Relaxed structures: amorphous Ge25S25Se25Te25

A learned potential made each cell by melting and quenching, and DFT then relaxed it at 0 K.

A cell of the glass, with its volume free (Ge25S25Se25Te25), relaxed in r2SCAN+rVV10:
100
Lattice="14.7503 0 0 0 14.7503 0 0 0 14.7503" pbc="T T T"
S 8.294 14.224 0.095
Ge 0.083 5.277 0.236
S 5.398 11.958 0.213
Te 9.277 2.616 0.674
Se 2.355 4.996 0.743
Se 2.404 9.698 0.707
Te 6 4.38 0.763
S 14.322 12.162 0.868
Ge 2.543 2.661 1.267
S 8.012 7.875 1.399
Ge 10.005 13.635 1.456
Se 13.507 6.715 1.632
Se 0.556 1.502 1.976
Ge 7.831 5.73 2.02
Ge 1.342 11.4 2.019
Se 9.966 4.647 2.054
Te 6.939 2.162 2.174
Te 11.372 0.932 2.312
Te 3.342 13.035 2.625
Te 3.997 7.621 2.936
Se 9.305 12.127 3.164
S 3.606 2.53 3.253
Ge 7.523 8.246 3.564
Te 12.342 10.833 3.556
Te 11.307 8.136 3.81
Se 5.5 9.484 3.779
Ge 1.842 1.329 3.966
S 0.352 5.106 4.181
S 7.311 6.074 4.177
Te 0.273 10.418 4.177
Te 12.651 13.958 4.268
Te 8.701 1.009 4.639
S 2.378 13.981 4.603
Ge 10.169 13.542 4.942
Se 12 3.053 4.975
Se 9.237 9.087 4.992
Te 6.243 14.553 4.951
Te 4.087 6.05 5.19
Ge 14.225 3.645 5.579
Te 1.48 6.485 5.894
Se 0.914 1.842 6.086
Se 6.731 11 6.402
Te 4.661 1.62 6.498
S 10.466 5.824 6.529
S 10.235 12.35 6.834
Te 2.619 11.244 6.858
Te 6.276 3.694 7.035
Te 13.729 8.912 6.951
Ge 11.632 4.022 7.104
S 13.758 4.536 7.599
Ge 8.15 12.407 7.674
S 7.292 6.662 8.031
Te 1.415 9.099 8.244
Ge 9.529 6.734 8.328
Te 4.964 10.999 8.304
Se 9.986 9.044 8.401
Se 7.636 14.638 8.382
Se 10.464 2.618 8.59
Se 2.298 3.464 8.983
Te 3.032 14.555 9.037
Ge 12.242 9.296 9.054
Se 13.218 0.518 9.322
Se 6.59 3.27 9.598
Te 4.157 7.045 9.738
S 8.187 11.462 9.718
Ge 7.329 5.515 9.978
S 1.397 13.086 10.095
Ge 12.163 2.408 10.256
Te 2.013 5.542 10.417
Se 12.231 11.27 10.404
Se 9.645 5.769 10.479
Ge 7.971 13.563 10.458
Se 13.208 7.788 10.618
Ge 2.792 1.85 10.667
Se 13.506 4.31 10.711
Ge 0.015 14.574 10.971
Se 5.953 6.635 11.534
S 9.897 14.084 11.494
Ge 13.214 9.751 11.941
Te 4.499 10.144 11.883
S 1.068 1.465 12.031
Se 6.183 13.938 11.959
S 11.205 2.305 12.311
Te 4.537 2.835 12.4
S 0.557 10.372 12.371
S 13.575 13.644 12.622
Ge 12.468 4.09 12.829
Ge 6.256 11.759 12.899
Se 8.424 10.855 13.02
S 14.735 6.63 13.179
S 11.206 5.831 13.443
Ge 9.446 12.967 13.37
Ge 0.341 12.289 13.538
S 2.401 13.119 13.616
S 12.101 9.337 13.867
Ge 3.498 11.21 14.026
Ge 12.799 7.244 14.17
Se 3.897 1.45 14.427
S 13.77 3.366 14.507
S 11.201 12.524 14.654

A cell of the glass, with its volume free (Ge25S25Se25Te25), relaxed in r2SCAN+rVV10:
100
Lattice="14.5036 0 0 0 14.5036 0 0 0 14.5036" pbc="T T T"
S 1.742 2.763 0.129
S 9.026 10.97 0.139
S 0.585 11.52 0.363
S 8.585 14.252 0.596
S 3.971 7.332 0.727
S 5.109 4.055 0.774
Se 7.694 6.342 1.026
Ge 9.851 3.231 1.08
Se 4.926 0.985 1.438
Se 10.76 5.374 1.585
Te 4.398 11.192 1.645
Ge 9.65 12.53 1.622
Se 11.974 12.649 1.588
Ge 2.619 1.495 1.815
Se 11.596 1.831 1.872
S 1.206 14.257 2.042
Ge 6.784 4.461 2.207
Te 13.774 7.412 2.229
Te 0.208 4.855 2.319
S 8.157 2.727 2.454
Ge 12.297 3.948 2.727
S 10.632 9.243 2.655
Ge 12.571 10.558 2.804
Se 2.493 10.439 3.131
Te 5.385 13.849 3.295
S 7.372 8.728 3.697
Se 8.684 12.326 3.784
Te 3.461 4.969 4.049
Ge 9.169 10 4.098
Te 2.531 2.397 4.267
Se 5.968 4.786 4.429
Te 13.796 1.142 4.847
Te 0.09 8.242 4.757
Te 11.421 14.09 4.951
Te 9.475 5.774 5.234
Se 6.197 0.647 5.334
Te 11.8 4.208 5.295
Ge 3.519 10.022 5.254
Te 12.393 11.488 5.443
S 4.339 7.959 5.604
Ge 6.321 9.035 5.641
S 5.403 11.123 5.671
S 2.908 13.5 5.859
Te 10.152 1.965 6.638
Te 9.917 9.965 6.606
S 1.764 10.261 6.704
Se 0.92 4.818 6.948
Ge 4.539 0.098 6.978
Te 13.824 6.803 6.972
Te 14.195 2.592 7.291
Se 7.762 8.413 7.353
Ge 1.887 12.349 7.467
Te 9.074 4.491 7.659
Te 8.415 0.131 8.084
Te 3.528 2.122 8.197
Te 6.089 3.339 8.161
Te -0.001 13.906 8.519
Se 5.588 13.129 8.611
Se 12.198 12.875 8.893
Se 12.663 9.174 9.47
S 3.386 5.289 9.568
S 1.878 8.582 9.747
Te 3.34 12.431 9.74
Te 9.105 12.04 9.812
Te 7.645 1.957 9.988
Se 5.663 9.192 9.989
Se 14.025 5.856 10.3
Ge 12.807 11.277 10.538
Ge 1.796 6.489 10.605
Ge 3.517 9.778 10.659
Se 10.497 5.4 10.798
S 11.848 1.8 10.903
Se 0.996 2.263 11.047
Se 9.047 9.828 11.228
S 0.433 11.726 11.165
Ge 13.121 7.801 11.388
Ge 4.037 4.847 11.673
Se 9.677 13.656 11.738
Ge 6.805 10.151 11.838
Se 4.61 2.582 12.101
Ge 11.078 3.515 12.148
S 5.901 5.957 12.176
Ge 13.568 1.91 12.347
Se 6.148 12.345 12.547
Te 10.975 7.092 12.636
S 2.302 5.843 12.687
Se 11.915 11.06 12.741
Ge 2.519 1.763 12.785
S 3.19 10.242 12.813
S 0.072 8.453 12.996
Ge 14.22 10.668 13.016
Se 2.789 13.942 13.112
Se 9.102 2.96 13.352
S 12.888 3.769 13.432
Ge 8.331 12.747 13.463
S 13.422 14.484 13.499
S 6.638 8.921 13.698
Ge 5.635 6.039 14.403
Ge 4.553 9.282 14.369
Ge 0.826 13.715 14.409

A cell of the glass, with its volume free (Ge25S25Se25Te25), relaxed in r2SCAN+rVV10:
100
Lattice="14.4436 0 0 0 14.4436 0 0 0 14.4436" pbc="T T T"
Ge 11.947 9.243 0.193
S 4.089 5.242 0.297
Ge 13.434 12.657 0.369
Se 11.242 13.605 0.438
Te 4.912 1.529 0.726
Ge 9.813 5.897 0.702
Ge 1.927 4.75 0.791
Te 7.639 1.519 0.896
S 11.456 4.444 0.923
Ge 14.049 2.153 1.073
Se 7.58 5.123 1.084
S 1.907 2.697 1.525
Te 7.843 13.262 1.45
Te 6.937 9.908 1.625
Se 13.369 10.559 1.558
Te 0.536 14.122 1.775
Te 10.227 8.168 1.891
Te 4.984 11.844 1.86
S 0.894 6.15 2.197
Se 3.156 9.999 2.453
Ge 11.575 4.157 3.169
Se 13.094 2.416 3.429
Te 4.804 1.04 3.508
Te 11.367 12.813 3.736
Se 9.312 3.625 3.834
Te 8.311 6.016 4.128
Se 4.238 6.3 4.109
Te 1.054 11.312 4.104
Ge 1.896 6.007 4.205
Se 12.28 6.257 4.195
Ge 4.265 8.765 4.28
Te 6.852 9.254 4.279
Se 10.412 0.604 4.382
Te 5.234 3.495 4.512
Te 2.112 0.794 4.79
S 0.963 7.906 4.951
Te 12.002 9.542 5.257
Se 2.715 12.803 5.272
Se 1.121 4.348 5.718
Te 13.159 12.086 5.778
Se 6.842 13.261 5.793
Ge 8.792 0.185 6.08
Ge 13.392 5.312 6.076
S 14.372 0.399 6.274
S 3.853 9.671 6.337
Te 9.534 6.613 6.511
S 12.255 3.483 6.759
Ge 2.023 8.495 6.829
Te 8.356 2.601 6.897
Te 6.808 6.423 7.217
Se 8.317 10.005 7.203
Ge 13.052 8.822 7.497
Ge 7.868 12.264 7.699
S 9.801 13.4 7.659
S 13.18 6.613 7.901
S 0.591 9.856 7.882
S 2.562 6.786 8.159
Ge 0.803 0.115 8.292
S 2.944 13.854 8.402
Te 4.673 3.23 8.553
Ge 11.562 3.73 8.851
Te 6.952 1.787 9.137
Se 13.724 12.96 9.214
S 9.559 4.717 9.334
S 11.364 1.563 9.377
S 1.079 2.026 9.417
Ge 8.239 9.082 9.351
Se 11.877 9.768 9.365
Ge 3.222 1.342 9.523
Se 6.776 7.233 9.64
Se 10.361 8.02 9.731
Te 6.496 12.495 9.899
Te 3.853 9.987 10.012
Ge 2.467 7.76 10.203
Se 12.959 4.422 10.651
S 0.288 7.863 10.851
Se 7.861 10.672 11.068
Se 10.682 13.186 11.099
S 3.428 5.978 11.204
Ge 12.081 2.322 11.343
Ge 13.02 13.479 11.399
Ge 9.216 4.212 11.484
Se 4.128 0.945 11.681
Se 6.867 4.066 11.78
S 13.533 0.995 12.376
Te 2.452 13.589 12.39
Te 3.912 11.286 12.455
S 10.22 2.586 12.601
Se 9.524 6.433 12.744
S 13.999 11.967 12.726
Ge 0.477 7.186 12.947
S 10.859 10.13 12.904
Se 5.924 7.918 13.043
Se 0.638 4.821 13.237
Ge 3.794 6.832 13.225
Ge 10.223 12.272 13.238
Ge 7.166 5.91 13.292
S 8.01 12.424 13.625
S 2.21 8.275 13.872
S 12.942 7.341 13.995

A cell of the glass, with its volume free (Ge25S25Se25Te25), relaxed in r2SCAN+rVV10:
100
Lattice="14.6232 0 0 0 14.6232 0 0 0 14.6232" pbc="T T T"
Ge 11.767 2.386 0.051
Se 9.895 3.819 0.14
Se 13.484 12.306 0.115
Ge 11.714 13.899 0.166
S 11.553 7.272 0.302
Se 9.907 12.376 0.444
Se 0.875 1.219 0.552
S 5.286 6.859 0.65
Ge 6.47 1.26 0.789
S 2.531 12.761 0.845
Ge 3.032 0.314 0.878
Ge 0.465 13.591 1.233
Se 6.437 3.468 1.648
S 7.346 9.621 1.671
Se 12.011 0.891 1.874
Te 3.196 6.879 1.888
S 8.882 6.435 2.248
Se 0.42 10.006 2.92
Te 3.175 4.013 3.047
Te 5.693 10.863 3.038
Te 6.248 0.166 3.17
Ge 7.691 8.07 3.206
S 11.677 11.718 3.315
Te 3.632 1.018 3.356
S 0.142 13.749 3.433
S 14.576 6.532 3.453
Se 9.662 2.833 3.697
Ge 13.829 11.779 3.905
Ge 9.027 5.103 4.034
Se 13.501 3.11 4.218
Se 5.672 7.211 4.175
S 8.658 12.967 4.344
Ge 14.501 8.43 4.648
Ge 7.534 11.078 4.896
Te 3.332 12.261 4.94
Se 8.884 9.127 4.978
Ge 0.062 4.995 5.132
Ge 10.727 12.634 5.126
S 11.66 0.061 5.151
Ge 11.384 3.569 5.18
S 12.358 8.775 5.213
Se 2.386 4.412 5.418
Te 6.797 5.209 5.369
S 10.759 5.698 5.359
Te 3.526 9.609 5.55
S 14.097 11.866 6.113
Te 5.33 13.401 6.641
Se 5.089 2.314 6.695
Te 1.362 8.419 6.789
Ge 12.641 10.305 6.818
Te 7.749 2.203 6.898
Ge 12.339 0.887 7.107
Se 6.64 11.299 7.081
Se 10.537 11.39 7.132
S 14.556 1.299 7.155
S 11.181 2.792 7.285
Te 13.817 5.899 7.339
S 4.945 7.389 7.989
Ge 6.079 5.366 8.466
Se 1.163 12.604 8.641
Te 1.786 5.077 8.836
Te 4.107 1.604 8.902
Ge 14.482 14.551 8.915
S 12.239 14.294 8.966
Te 13.303 9.286 9.089
Te 7.917 2.402 9.618
S 7.807 6.277 9.822
Ge 4.689 8.413 9.895
Te 10.683 9.059 9.907
S 2.686 9.391 10.04
Te 6.868 14.544 10.172
Te 4.198 4.063 10.261
Se 6.354 10.109 10.309
Te 12.789 3.691 10.752
Ge 1.657 13.064 10.902
Te 9.122 13.117 11.028
Se 0.687 0.596 11.072
Te 0.348 5.377 11.128
S 3.841 12.773 11.254
Se 11.276 5.544 11.522
S 4.603 6.923 11.575
Ge 6.808 6.597 11.742
Ge 3.054 10.731 11.801
Te 11.034 10.327 12.322
S 0.969 11.39 12.256
Ge 6.248 10.031 12.683
Se 11.719 0.758 12.925
Se 7.074 4.547 12.868
Se 7.706 8.235 13.257
Te 12.892 8.725 13.549
S 4.128 9.745 13.471
Ge 8.391 13.307 13.497
Se 6.354 12.126 13.845
Se 4.66 0.866 13.905
Ge 11.559 5.279 13.896
S 8.236 0.887 14.091
Se 3.189 3.909 14.142
Te 1.838 6.073 14.189
S 13.329 3.984 14.463
Ge 5.431 4.754 14.542

A cell of the glass, with its volume free (Ge25S25Se25Te25), relaxed in r2SCAN+rVV10:
100
Lattice="14.7102 0 0 0 14.7102 0 0 0 14.7102" pbc="T T T"
Se 0.495 11.467 0.027
Se 4.562 13.529 0.098
S 10.662 11.149 0.517
Ge 11.206 3.767 0.646
Ge 8.739 12.23 0.773
Se 3.512 4.884 0.888
Se 3.932 2.571 1.009
S 7.129 10.724 1.148
S 9.688 5.276 1.35
Ge 12.794 0.743 1.416
S 7.389 1.08 1.436
Ge 6.223 2.986 1.482
Se 12.724 7.815 1.627
Ge 5.306 11.899 1.624
Se 3.609 10.227 1.767
Te 0.583 1.329 1.857
Ge 11.166 12.195 2.444
S 12.997 13.449 2.441
Se 11.486 2.367 2.555
Ge 10.828 6.715 2.603
S 9.278 13.379 2.631
Se 0.716 5.41 2.9
Se 8.962 8.109 3.057
Se 6.669 3.881 3.615
Ge 13.72 6.905 3.593
Se 1.389 12.564 3.75
S 5.216 12.647 3.736
Ge 3.402 11.322 3.855
Se 11.898 10.675 4.103
S 11.922 5.743 4.293
Te 7.183 1.568 4.743
Ge 9.923 9.504 4.713
Ge 1.196 4.733 5.114
Se 14.561 8.4 5.197
S 8.223 10.869 5.204
S 3.612 9.665 5.336
S 14.601 2.895 5.441
Se 3.462 4.11 5.549
Se 13.485 14.078 5.887
Ge 1.023 13.332 5.971
Te 9.863 3.974 6.062
Se 10.675 8.18 6.53
S 2.392 0.304 6.557
Te 6.634 6.746 6.569
Te 0.531 6.548 6.884
Se 4.908 12.591 6.974
Ge 1.027 2.005 7.147
Ge 3.256 10.909 7.137
Te 7.672 2.639 7.164
S 11.098 11.809 7.169
S 1.111 11.516 7.288
Ge 8.875 11.495 7.255
S 8.101 13.58 7.581
Ge 8.645 7.952 7.754
Te 2.642 3.902 7.973
Ge 13.125 14.571 8.186
S 11.135 0.864 8.324
Te 11.203 4.777 8.284
Se 7.991 9.988 8.848
S 14.488 1.482 8.928
Te 5.34 6.503 8.929
Se 3.756 9.606 9.038
Se 5.039 1.119 9.08
Ge 4.628 13.503 9.131
Ge 9.556 14.232 9.17
Ge 11.657 11.6 9.308
S 13.519 12.855 9.538
Te 9.316 6.266 9.672
Te 12.135 9.103 9.689
S 2.58 13.181 9.95
S 8.627 1.013 10.567
Te 6.619 4.579 10.552
Ge 2.732 11.058 10.595
S 10.107 12.597 10.582
S 6.154 12.862 10.662
Ge 6.511 0.362 10.793
Te 1.082 7.134 10.994
S 0.658 10.362 11.068
Te 0.828 4.421 11.179
Te 12.819 4.085 11.616
Se 4.331 4.595 11.826
Te 6.602 8.518 11.924
Te 12.574 9.162 12.399
Te 8.9 9.716 12.639
S 3.621 10.726 12.598
Te 1.728 0.244 12.691
Se 5.696 1.481 12.697
Ge 1.538 10.03 13.122
Te 14.334 13.193 13.063
Te 10.557 7.583 13.354
Se 1.383 7.689 13.539
Se 8.37 13.505 13.533
Te 11.987 0.607 13.643
Se 10.128 2.468 13.711
Ge 5.143 5.379 13.935
Te 0.837 2.414 14.107
Te 13.055 5.23 14.141
Ge 6.54 0.03 14.361
Te 5.531 7.879 14.399
S 7.003 4.259 14.516

A cell of the glass, with its volume free (Ge25S25Se25Te25), relaxed in r2SCAN+rVV10:
100
Lattice="14.6314 0 0 0 14.6314 0 0 0 14.6314" pbc="T T T"
Se 7.921 12.44 0.17
S 14.027 4.471 0.322
Ge 2.92 0.638 0.471
Se 7.373 1.815 0.637
Te 3.223 10.888 1.043
Ge 6.732 14.233 1.137
Ge 12.115 3.776 1.339
Ge 5.452 9.515 1.295
Te 10.854 12.594 1.918
Te 13.055 1.442 2.043
Te 7.359 11.006 2.285
Te 13.94 10.272 2.386
S 2.549 0.136 2.611
S 1.445 3.412 2.581
Te 14.001 6.574 2.912
Te 8.457 4.375 2.965
Te 5.444 7.519 3.006
Te 2.028 5.69 3.241
Te 11.065 5.162 3.348
S 6.181 13.978 3.254
Te 1.909 10.075 3.365
Se 5.01 3.052 3.484
Te 13.091 12.671 3.526
Ge 2.83 2.09 3.697
S 8.627 2.065 3.779
Ge 6.543 1.362 4.224
Se 12.16 1.596 4.403
Te 13.522 8.262 5.014
Te 4.712 9.031 5.234
S 10.318 10.451 5.241
Se 6.639 10.912 5.204
Se 13.483 3.165 5.54
S 2.571 1.803 5.878
Te 5.084 5.109 6.192
S 8.131 7.569 6.15
Ge 8.402 9.771 6.219
Se 6.46 0.315 6.346
Te 2.497 7.189 6.316
S 10.375 13.913 6.397
S 7.241 4.002 6.455
Se 14.451 14.038 6.455
Ge 0.416 1.686 6.57
S 13.958 6.537 6.721
Ge 10.399 11.76 7.047
S 10.438 5.013 7.278
Ge 12.325 14.032 7.509
Ge 6.677 2.247 7.708
Ge 12.182 6.209 7.999
Ge 9.21 6.777 7.962
Se 1.16 10.881 8.101
S 8.7 10.837 8.184
Ge 2.428 8.848 8.319
S 3.081 13.854 8.282
Se 12.327 11.825 8.378
Te 5.224 6.707 8.5
S 0.889 2.257 8.696
Se 4.568 2.673 8.686
Se 11.039 8.152 8.708
S 11.956 1.164 8.815
Te 4.746 10.01 8.917
S 8.358 1.924 9.159
Ge 2.957 11.869 9.301
S 13.511 5.002 9.365
Ge 4.221 0.55 9.656
Te 7.48 5.862 9.695
Ge 13.871 1.366 9.937
Se 1.195 7.985 10.159
S 5.982 13.966 10.321
Te 1.882 5.555 10.446
Se 14.241 13.784 10.763
Ge 7.417 0.952 10.927
Se 10.343 4.914 11.152
Se 8.799 12.284 11.196
S 8.535 8.844 11.257
Ge 12.711 4.678 11.401
Se 2.89 1.344 11.461
Se 12.259 10.3 11.56
Se 2.745 11.993 11.705
S 6.243 2.659 11.883
Se 13.557 2.505 11.975
Te 4.07 6.055 11.995
Ge 1.633 14.057 11.96
Ge 9.943 10.393 12.121
Te 9.38 14.544 12.317
Ge 13.448 6.034 13.419
Ge 7.939 8.488 13.391
Ge 10.1 5.45 13.451
S 5.797 9.078 13.721
Se 13.043 10.807 13.716
Ge 5.541 1.782 13.79
Te 0.604 7.935 13.76
Se 7.926 6.193 14.053
S 11.551 6.997 14.132
Se 4.818 14.067 14.112
S 1.089 14.435 14.142
Te 12.163 13.2 14.213
Se 10.479 3.28 14.342
Te 2.67 6.287 14.407
Se 9.634 9.819 14.412
S 3.663 2.708 14.629
